Relaxed structures: Pm-3m TmTl(111) on Fddd Ag2SO4(001)

4 cells of TmTl(111) on 3 of Ag2SO4(001), with [1-10] along [310]; the film is strained by −3.1% and −4.6% in the plane and +6.6% along its normal. The learned potential PET-MAD placed the film on the substrate, for up to three pairs of terminations. DFT then relaxed up to 6 Å on each side of the interface, with the rest of the substrate held and the rest of the film rigid, and the same atoms of each slab alone.

The interface (36 Ag, 72 O, 18 S, 24 Tl and 24 Tm atoms), relaxed in r2SCAN+rVV10:
174
Lattice="-8.6615 -5.0776 0 8.6615 -5.0776 0 0 0 46.08" pbc="T T F"
O 2.289 -8.506 6.764
O -5.182 -6.733 6.766
O 0.593 -6.733 6.766
O -0.598 -3.429 6.764
O 5.176 -3.429 6.764
O -2.294 -1.655 6.766
S -4.33 -7.616 7.595
S 1.445 -7.616 7.595
S -1.443 -2.538 7.595
Ag -7.146 -5.847 7.688
Ag -1.372 -5.847 7.688
Ag 4.402 -5.847 7.688
Ag -4.394 -4.269 7.694
Ag 1.38 -4.269 7.694
Ag 7.154 -4.269 7.694
O 0.577 -8.482 8.469
O -3.454 -6.748 8.457
O 2.321 -6.748 8.457
O -2.311 -3.404 8.469
O 3.464 -3.404 8.469
O -0.567 -1.671 8.457
O -6.628 -5.943 10.056
O -0.854 -5.943 10.056
O 4.92 -5.943 10.056
O -4.922 -4.21 10.057
O 0.853 -4.21 10.057
O 6.627 -4.21 10.057
Ag 0.043 -8.341 10.84
Ag -2.936 -6.881 10.833
Ag 2.838 -6.881 10.833
Ag -2.844 -3.263 10.84
Ag 2.93 -3.263 10.84
Ag -0.049 -1.803 10.833
S -5.774 -5.077 10.909
S 0 -5.077 10.909
S 5.774 -5.077 10.909
O -4.93 -5.945 11.77
O 0.844 -5.945 11.77
O 6.618 -5.945 11.77
O -6.618 -4.21 11.77
O -0.844 -4.21 11.77
O 4.93 -4.21 11.77
O -0.599 -8.484 13.207
O -2.288 -6.749 13.207
O 3.487 -6.749 13.207
O -3.487 -3.407 13.207
O 2.288 -3.407 13.207
O 0.6 -1.671 13.207
S -1.444 -7.616 14.066
Ag -4.331 -5.776 14.066
Ag 1.444 -5.776 14.066
Ag 7.218 -5.776 14.066
Ag -7.218 -4.38 14.066
Ag -1.444 -4.38 14.066
Ag 4.331 -4.38 14.066
S -4.331 -2.539 14.066
S 1.444 -2.539 14.066
O -2.288 -8.484 14.924
O -0.599 -6.749 14.924
O 5.175 -6.749 14.924
O -5.175 -3.407 14.924
O 0.6 -3.407 14.924
O 2.288 -1.671 14.924
O 0.844 -9.287 16.361
O -3.731 -5.945 16.361
O 2.043 -5.945 16.361
O -2.043 -4.21 16.361
O 3.731 -4.21 16.361
O -0.844 -0.868 16.361
Ag -2.887 -8.314 17.22
Ag 2.887 -8.314 17.22
Ag 0 -6.918 17.22
S -2.887 -5.078 17.22
S 2.887 -5.078 17.22
Ag 0 -3.237 17.22
Ag -2.887 -1.841 17.22
Ag 2.887 -1.841 17.22
S 0 0 17.22
O -0.844 -9.287 18.078
O -2.043 -5.945 18.078
O 3.731 -5.945 18.078
O -3.731 -4.21 18.078
O 2.043 -4.21 18.078
O 0.844 -0.868 18.078
O -0.947 -3.701 19.417
O -5.268 -6.75 19.518
O -1.902 -1.471 19.541
O 2.655 -8.374 19.578
O 0.767 -6.838 19.61
O 5.306 -3.168 19.618
Ag -1.576 -6.01 20.27
Ag 4.549 -5.994 20.287
Ag -1.283 -9.235 20.404
Ag -4.056 -4.551 20.407
S -1.374 -2.611 20.354
S 4.138 -2.649 20.376
S 1.695 -7.65 20.453
Ag -7.194 -5.72 20.474
Ag 1.097 -4.503 20.48
O 3.26 -3.784 20.77
O -0.164 -2.184 21.116
O 0.929 -8.632 21.255
O 2.457 -6.725 21.349
O -2.413 -3.101 21.273
O -4.084 -7.012 21.599
O -1.367 -7.038 22.238
O 5.067 -5.118 22.491
O -5.165 -4.49 22.54
O 7.467 -4.932 22.672
O -0.235 -4.989 22.815
Ag 3.01 -2.644 23.172
S -0.896 -6.198 23.315
Ag 2.788 -5.415 23.291
Ag 0.555 -1.296 23.302
S 6.192 -4.891 23.384
S -4.955 -3.998 23.862
O -3.647 -3.365 24.13
O 0.039 -6.983 24.193
O -2.025 -5.8 24.225
O 6.04 -3.599 24.154
O 2.616 -8.172 24.295
O 6.188 -5.9 24.519
Ag 0.901 -3.748 24.487
O -4.937 -5.17 24.882
Tm 1.502 -6.992 25.674
Tm -2.807 -4.622 25.752
Ag 3.168 -4.374 25.85
Ag -0.698 -1.924 25.827
Tm 2.268 -1.448 25.812
Tm 6.114 -4.405 26.159
Tl 0.372 -9.529 27.279
Tl 4.578 -7.004 27.298
Tl 0.174 -4.492 27.257
Tl -3.964 -7.019 27.609
Tm -1.024 -6.975 28.575
Tm -5.483 -4.364 28.606
Tm -1.168 -1.927 28.609
Tm 3.128 -4.525 28.661
Tl 1.77 -1.879 29.732
Tl -2.596 -4.46 29.812
Tl 6.084 -4.447 29.785
Tl 1.773 -7.01 29.856
Tm 0.33 -9.556 30.922
Tm 0.331 -4.404 30.882
Tm -3.986 -6.987 30.965
Tm 4.698 -6.985 30.973
Tl -1.094 -6.979 32.112
Tl -5.425 -4.44 32.112
Tl 3.237 -4.44 32.112
Tl -1.094 -1.901 32.112
Tm 1.793 -6.979 33.253
Tm -2.538 -4.44 33.253
Tm 6.124 -4.44 33.253
Tm 1.793 -1.901 33.253
Tl 0.367 -9.516 34.465
Tl -3.964 -6.977 34.465
Tl 4.698 -6.977 34.465
Tl 0.367 -4.438 34.465
Tm -1.068 -6.977 35.612
Tm -5.399 -4.438 35.612
Tm 3.262 -4.438 35.612
Tm -1.068 -1.899 35.612
Tl 1.827 -6.976 37.011
Tl -2.504 -4.437 37.011
Tl 6.157 -4.437 37.011
Tl 1.827 -1.899 37.011
Tm 0.401 -9.513 38.038
Tm -3.929 -6.974 38.038
Tm 4.732 -6.974 38.038
Tm 0.401 -4.436 38.038
Tl -1.021 -6.976 39.038
Tl -5.351 -4.438 39.038
Tl 3.31 -4.438 39.038
Tl -1.021 -1.899 39.038

The strained slab of Pm-3m TmTl(111) alone (24 Tl and 24 Tm atoms), relaxed in r2SCAN+rVV10:
48
Lattice="-8.6615 -5.0776 0 8.6615 -5.0776 0 0 0 25.92" pbc="T T F"
Tm 1.777 -7.059 6.905
Tm -2.553 -4.519 6.901
Tm 6.108 -4.523 6.901
Tm 1.776 -1.982 6.899
Tl 0.357 -9.598 7.492
Tl -3.973 -7.06 7.487
Tl 4.687 -7.06 7.494
Tl 0.357 -4.521 7.492
Tm -1.098 -7.06 8.886
Tm -5.422 -4.526 8.886
Tm 3.239 -4.516 8.886
Tm -1.093 -1.982 8.887
Tl 1.808 -7.059 10.142
Tl -2.522 -4.519 10.145
Tl 6.14 -4.522 10.145
Tl 1.806 -1.982 10.145
Tm 0.379 -9.595 11.22
Tm -3.954 -7.059 11.22
Tm 4.705 -7.059 11.22
Tm 0.379 -4.523 11.22
Tl -1.062 -7.059 12.398
Tl -5.392 -4.52 12.398
Tl 3.269 -4.52 12.398
Tl -1.062 -1.981 12.398
Tm 1.826 -7.059 13.539
Tm -2.505 -4.52 13.539
Tm 6.156 -4.52 13.539
Tm 1.826 -1.981 13.539
Tl 0.4 -9.596 14.752
Tl -3.931 -7.057 14.752
Tl 4.731 -7.057 14.752
Tl 0.4 -4.518 14.752
Tm -1.036 -7.057 15.899
Tm -5.366 -4.518 15.899
Tm 3.295 -4.518 15.899
Tm -1.036 -1.979 15.899
Tl 1.86 -7.056 17.297
Tl -2.471 -4.517 17.297
Tl 6.19 -4.517 17.297
Tl 1.86 -1.978 17.297
Tm 0.434 -9.593 18.324
Tm -3.897 -7.054 18.324
Tm 4.765 -7.054 18.324
Tm 0.434 -4.516 18.324
Tl -0.988 -7.056 19.324
Tl -5.319 -4.517 19.324
Tl 3.343 -4.517 19.324
Tl -0.988 -1.979 19.324

The interface (36 Ag, 72 O, 18 S, 24 Tl and 24 Tm atoms), relaxed in r2SCAN+rVV10:
174
Lattice="-8.6615 -5.0776 0 8.6615 -5.0776 0 0 0 46.08" pbc="T T F"
O 2.289 -8.506 7.008
O -5.182 -6.733 7.01
O 0.593 -6.733 7.01
O -0.598 -3.429 7.008
O 5.176 -3.429 7.008
O -2.294 -1.655 7.01
S -4.33 -7.616 7.838
S 1.445 -7.616 7.838
S -1.443 -2.538 7.838
Ag -7.146 -5.847 7.932
Ag -1.372 -5.847 7.932
Ag 4.402 -5.847 7.932
Ag -4.394 -4.269 7.938
Ag 1.38 -4.269 7.938
Ag 7.154 -4.269 7.938
O 0.577 -8.482 8.713
O -3.454 -6.748 8.7
O 2.321 -6.748 8.7
O -2.311 -3.404 8.713
O 3.464 -3.404 8.713
O -0.567 -1.671 8.7
O -6.628 -5.943 10.299
O -0.854 -5.943 10.299
O 4.92 -5.943 10.299
O -4.922 -4.21 10.3
O 0.853 -4.21 10.3
O 6.627 -4.21 10.3
Ag 0.043 -8.341 11.084
Ag -2.936 -6.881 11.076
Ag 2.838 -6.881 11.076
Ag -2.844 -3.263 11.084
Ag 2.93 -3.263 11.084
Ag -0.049 -1.803 11.076
S -5.774 -5.077 11.153
S 0 -5.077 11.153
S 5.774 -5.077 11.153
O -4.93 -5.945 12.013
O 0.844 -5.945 12.013
O 6.618 -5.945 12.013
O -6.618 -4.21 12.013
O -0.844 -4.21 12.013
O 4.93 -4.21 12.013
O -0.599 -8.484 13.451
O -2.288 -6.749 13.451
O 3.487 -6.749 13.451
O -3.487 -3.407 13.451
O 2.288 -3.407 13.451
O 0.6 -1.671 13.451
S -1.444 -7.616 14.309
Ag -4.331 -5.776 14.309
Ag 1.444 -5.776 14.309
Ag 7.218 -5.776 14.309
Ag -7.218 -4.38 14.309
Ag -1.444 -4.38 14.309
Ag 4.331 -4.38 14.309
S -4.331 -2.539 14.309
S 1.444 -2.539 14.309
O -2.288 -8.484 15.167
O -0.599 -6.749 15.167
O 5.175 -6.749 15.167
O -5.175 -3.407 15.167
O 0.6 -3.407 15.167
O 2.288 -1.671 15.167
O 0.844 -9.287 16.605
O -3.731 -5.945 16.605
O 2.043 -5.945 16.605
O -2.043 -4.21 16.605
O 3.731 -4.21 16.605
O -0.844 -0.868 16.605
Ag -2.887 -8.314 17.463
Ag 2.887 -8.314 17.463
Ag 0 -6.918 17.463
S -2.887 -5.078 17.463
S 2.887 -5.078 17.463
Ag 0 -3.237 17.463
Ag -2.887 -1.841 17.463
Ag 2.887 -1.841 17.463
S 0 0 17.463
O -0.844 -9.287 18.321
O -2.043 -5.945 18.321
O 3.731 -5.945 18.321
O -3.731 -4.21 18.321
O 2.043 -4.21 18.321
O 0.844 -0.868 18.321
O 0.729 -6.725 19.685
O 2.593 -8.252 19.858
O -4.773 -6.74 19.907
O -2.052 -1.544 19.932
O -0.199 -3.085 19.99
O 5.601 -3.346 20.06
Ag -6.916 -5.474 20.293
Ag -1.066 -5.34 20.352
S 1.71 -7.325 20.632
Ag -3.634 -4.035 20.551
Ag 2.127 -3.859 20.571
Ag -0.894 -9.121 20.725
Ag 4.641 -5.625 20.695
S -3.856 -7.429 20.849
S -1.088 -2.231 20.848
O 2.497 -6.25 21.281
O -2.959 -6.442 21.519
O -0.285 -1.227 21.59
O 0.988 -8.101 21.68
O -1.815 -3.093 21.817
O 4.039 -3.083 21.904
O -6.051 -5.54 22.361
O -4.797 -3.407 22.443
O -0.209 -5.571 22.539
O 1.186 -3.558 22.699
O -1.752 -9.004 23.106
O 5.407 -5.842 23.109
S -5.389 -4.518 23.156
S 0.525 -4.651 23.389
Ag -2.236 -6.48 23.934
S 6.249 -4.96 23.894
O -4.332 -5.193 24.017
Ag 0.977 -1.441 24.114
O 1.524 -5.43 24.242
O -6.331 -4.014 24.231
Ag 0.123 -7.883 24.255
Ag 3.56 -2.641 24.262
O -0.393 -4.11 24.476
Ag -2.661 -3.219 24.463
Ag 3.478 -6.751 24.676
O 7.297 -5.758 24.652
O 5.426 -4.316 24.987
Tm -5.291 -4.92 26.021
Tm 0.408 -5.368 26.161
Tl 1.83 -2.624 26.515
Tl -2.52 -6.46 26.689
Tm -0.743 -0.959 26.703
Tl 0.751 -8.393 26.882
Tm 4.487 -4.111 26.895
Tl -3.673 -2.276 26.886
Tl -1.552 -3.818 28.303
Tl 2.589 -6.313 28.376
Tl -1.638 -8.826 28.745
Tl -5.857 -6.172 28.872
Tm 1.255 -3.751 29.403
Tm 5.586 -6.354 29.639
Tm -2.921 -6.181 29.712
Tm 1.324 -8.733 29.804
Tl 4.156 -3.724 30.714
Tl -0.11 -1.234 30.713
Tl -0.049 -6.16 30.91
Tl -4.391 -3.668 30.963
Tm -1.528 -8.781 31.974
Tm -5.859 -6.243 31.974
Tm 2.802 -6.243 31.974
Tm -1.528 -3.704 31.974
Tl 1.359 -8.781 33.115
Tl -2.972 -6.243 33.115
Tl 5.69 -6.243 33.115
Tl 1.359 -3.704 33.115
Tm -0.066 -6.243 34.311
Tm -4.397 -3.704 34.311
Tm 4.264 -3.704 34.311
Tm -0.066 -1.165 34.311
Tl -1.494 -8.78 35.478
Tl -5.825 -6.242 35.478
Tl 2.836 -6.242 35.478
Tl -1.494 -3.703 35.478
Tm 1.405 -8.781 36.716
Tm -2.925 -6.243 36.716
Tm 5.736 -6.243 36.716
Tm 1.405 -3.704 36.716
Tl -0.03 -6.245 38.096
Tl -4.361 -3.706 38.096
Tl 4.3 -3.706 38.096
Tl -0.03 -1.167 38.096
Tm -1.46 -8.781 38.871
Tm -5.791 -6.242 38.871
Tm 2.87 -6.242 38.871
Tm -1.46 -3.703 38.871

The strained slab of Pm-3m TmTl(111) alone (24 Tl and 24 Tm atoms), relaxed in r2SCAN+rVV10:
48
Lattice="-8.6615 -5.0776 0 8.6615 -5.0776 0 0 0 26.88" pbc="T T F"
Tl 2.284 -1.913 6.891
Tm 0.711 -4.722 7.552
Tl 0.746 -8.131 7.675
Tl -2.314 -6.383 7.71
Tl 5.513 -6.287 7.652
Tm -4.82 -4.061 8.448
Tm 4.151 -3.588 8.617
Tm -0.084 -1.04 8.618
Tl -1.69 -3.677 9.335
Tl 2.709 -6.262 9.432
Tl -1.667 -8.822 9.841
Tl -6.011 -6.323 10.093
Tm 1.126 -3.894 10.845
Tm 5.505 -6.395 10.947
Tm -2.939 -6.137 10.924
Tm 1.265 -8.635 10.959
Tl 4.138 -3.755 12.045
Tl -0.189 -1.212 12.057
Tl -0.182 -6.251 12.195
Tl -4.518 -3.752 12.155
Tm -1.623 -8.814 13.252
Tm -5.954 -6.276 13.252
Tm 2.707 -6.276 13.252
Tm -1.623 -3.737 13.252
Tl 1.264 -8.814 14.392
Tl -3.067 -6.276 14.392
Tl 5.595 -6.276 14.392
Tl 1.264 -3.737 14.392
Tm -0.161 -6.276 15.589
Tm -4.492 -3.737 15.589
Tm 4.169 -3.737 15.589
Tm -0.161 -1.198 15.589
Tl -1.589 -8.813 16.756
Tl -5.92 -6.274 16.756
Tl 2.741 -6.274 16.756
Tl -1.589 -3.736 16.756
Tm 1.31 -8.814 17.994
Tm -3.02 -6.276 17.994
Tm 5.641 -6.276 17.994
Tm 1.31 -3.737 17.994
Tl -0.125 -6.278 19.374
Tl -4.456 -3.739 19.374
Tl 4.205 -3.739 19.374
Tl -0.125 -1.2 19.374
Tm -1.555 -8.814 20.149
Tm -5.886 -6.275 20.149
Tm 2.775 -6.275 20.149
Tm -1.555 -3.736 20.149
